Relaxed point defects in GdCuO2 (R-3m)

Each is one defect in a periodic cell, named by the atoms that it adds and removes. Nearby atoms may have rearranged, and its site needn't be the most stable one. Unless it was free, the lattice is the bulk crystal's, which may come from another functional.

One O vacancy (Cu18Gd18O35), relaxed in r2SCAN:
71
Lattice="5.4175 7.2981 5.6667 0 -14.5963 -11.3335 0 4.1704 -11.3335" pbc="T T T"
Cu 0.032 -8.38 -20.551
O 0.032 -8.426 -18.731
Gd 0.032 -6.253 -17.821
O 1.834 -7.247 -16.74
O 0.032 -4.202 -16.733
O 3.631 -4.179 -16.652
Cu 0.032 -10.42 -15.242
Cu 1.827 -7.279 -14.936
Cu 0.032 -4.213 -14.927
Cu 1.889 -1.034 -14.92
Cu 3.685 -4.152 -14.839
O 0.032 -10.432 -13.242
O 1.852 -7.282 -13.133
O 0.032 -4.197 -13.124
O 1.877 -1.033 -13.11
O 3.709 -4.139 -13.02
Gd 0.032 -8.369 -12.18
Gd 1.837 -5.222 -12.059
Gd 0.032 -2.081 -12.148
Gd 1.835 1.068 -12.084
Gd 3.608 -2.059 -12.011
O 1.819 -9.395 -11.094
O 0.032 -6.282 -11.057
O 1.788 -3.118 -11.067
O 0.032 -0.006 -11.067
O 3.648 0.051 -11.073
O 0.032 -12.472 -11.031
O 3.623 -6.304 -11.039
O 1.851 3.119 -10.985
Cu 1.839 -9.374 -9.285
Cu 1.82 -3.128 -9.263
Cu 0.032 0.015 -9.256
Cu 3.656 0.019 -9.269
Cu 3.593 6.264 -9.253
Cu 0.032 -6.276 -9.246
Cu 3.657 -6.293 -9.234
Cu 1.797 3.146 -9.172
O 1.855 -9.361 -7.476
O 1.82 -3.139 -7.459
O 3.63 0.017 -7.467
O 0.032 -6.26 -7.434
O 3.667 -6.292 -7.428
O 0.032 0.022 -7.444
O 1.774 3.159 -7.353
O 3.605 6.265 -7.443
Gd 3.673 -4.163 -6.501
Gd 1.842 -7.295 -6.396
Gd 0.032 -4.178 -6.386
Gd 1.846 -1.062 -6.432
Gd 3.645 2.076 -6.392
Gd 3.647 8.366 -6.417
Gd 0.032 2.027 -6.335
Gd 1.874 5.239 -6.344
O 1.866 -5.204 -5.391
O 0.032 -2.079 -5.38
O 3.663 -2.097 -5.427
O 1.859 0.994 -5.372
O 3.694 4.18 -5.4
Cu 3.643 -2.076 -3.618
Cu 0.032 -2.049 -3.572
Cu 1.825 1.006 -3.567
Cu 3.663 4.17 -3.596
O 3.627 -2.063 -1.81
O 0.032 -2.043 -1.762
O 1.815 1.006 -1.761
O 3.662 4.159 -1.793
Gd 1.81 3.135 -0.834
Gd 3.636 6.236 -0.766
Gd 0.032 0.009 -0.657
Gd 3.64 0.003 -0.729
O 3.616 2.094 0.276
